Relaxed point defects in CaBi2O6 (P-31m)

Each is one defect in a periodic cell, named by the atoms that it adds and removes. Nearby atoms may have rearranged, and its site needn't be the most stable one. Unless it was free, the lattice is the bulk crystal's, which may come from another functional.

One interstitial Mg atom (Bi24Ca12MgO72, charge +2), loosely relaxed in r2SCAN:
109
Lattice="5.5342 -9.5856 5.001 -11.0685 0 5.001 -5.5342 -9.5856 -5.001" pbc="T T T"
Bi -8.302 -11.181 -2.486
Bi -5.535 -6.403 -2.5
Bi -8.304 -7.989 -2.448
O -4.531 -11.302 -1.351
O -1.933 -9.556 -1.417
O -4.53 -7.887 -1.383
O -10.174 -7.728 -1.359
O -1.771 -3.142 -1.42
O -1.762 -16.115 -1.341
O -4.744 -14.383 -1.348
O -7.304 -12.647 -1.34
O -1.758 -12.628 -1.346
O -10.068 -11.337 -1.328
O -13.023 -9.584 -1.338
O -7.562 -9.582 -1.289
O -7.332 -6.494 -1.34
O -4.771 -4.81 -1.34
O -1.851 -6.555 -1.247
Ca -2.717 -14.349 -0.042
Ca -11.069 -9.711 0.001
Ca -0.005 -9.651 0.043
Ca -5.523 -9.598 0
Mg -11.069 -6.396 0.001
Ca -2.818 -4.763 0.041
Ca -8.197 -4.738 0
Ca -0.013 -0.013 0
O -3.685 -16.141 1.247
O -6.324 -14.301 1.248
O -0.765 -14.396 1.342
O -9.292 -12.641 1.341
O -12.07 -11.336 1.33
O -1.016 -11.342 1.347
O -14.577 -9.582 1.291
O -9.115 -9.583 1.34
O -6.556 -7.837 1.289
O -3.772 -6.529 1.342
O -6.289 -4.79 1.329
O -0.791 -4.799 1.349
O -3.776 -3.043 1.347
O -1.006 -17.472 1.382
O -3.764 -12.726 1.418
O -6.507 -11.313 1.383
O -3.553 -9.605 1.353
O -0.99 -7.876 1.35
O -11.963 -7.729 1.36
O -9.468 -6.504 1.36
O -1.004 -1.717 1.353
Bi -5.535 -15.982 2.143
Bi -13.833 -7.989 2.448
Bi -8.306 -7.992 2.447
Bi -11.061 -15.984 2.514
Bi -11.06 -12.78 2.5
Bi 0 -12.794 2.501
Bi -13.837 -11.18 2.489
Bi -8.294 -11.184 2.501
Bi -2.775 -11.192 2.514
Bi -2.769 -7.994 2.501
Bi 2.766 -7.991 2.5
Bi -5.542 -6.399 2.487
Bi 0.005 -6.394 2.5
Bi -5.542 -3.195 2.501
Bi 0.001 -3.202 2.501
Bi -8.297 -17.579 2.555
Bi -5.537 -12.791 2.553
Bi -11.069 -6.396 2.86
O -7.135 -16.09 3.643
O -4.826 -14.54 3.641
O -7.51 -9.571 3.617
O 3.551 -9.605 3.648
O -4.556 -7.865 3.649
O -7.365 -6.49 3.583
O -10.097 -1.729 3.619
O -10.047 -17.423 3.713
O -10.314 -14.375 3.673
O -7.318 -12.697 3.66
O -1.756 -12.644 3.672
O -4.528 -11.352 3.711
O -10.055 -11.318 3.66
O 1.015 -11.342 3.655
O -2.002 -9.596 3.661
O 0.989 -7.878 3.653
O -1.775 -6.513 3.652
O -4.792 -4.801 3.655
O -7.311 -3.056 3.659
O -10.006 -7.92 3.753
O -10.279 -4.714 3.753
Ca -8.406 -14.324 5.001
Ca 0.005 -9.652 4.96
Ca -5.534 -9.577 5.001
Ca -8.245 -4.771 5.043
Ca -2.823 -4.772 4.959
O -9.272 -16.079 6.343
O -3.751 -12.695 6.34
O -9.314 -12.644 6.33
O -6.542 -11.352 6.29
O -1.014 -11.319 6.343
O -9.067 -9.595 6.341
O -1.063 -7.921 6.251
O -9.29 -6.512 6.347
O -6.276 -4.801 6.347
O -9.299 -3.061 6.341
O -6.242 -14.541 6.36
O -3.558 -9.572 6.385
O 1.933 -9.557 6.42
O -6.513 -7.865 6.354
O -3.703 -6.49 6.421
Bi -5.532 -12.792 7.448
Bi -8.295 -11.193 7.488
Bi -2.776 -11.184 7.502
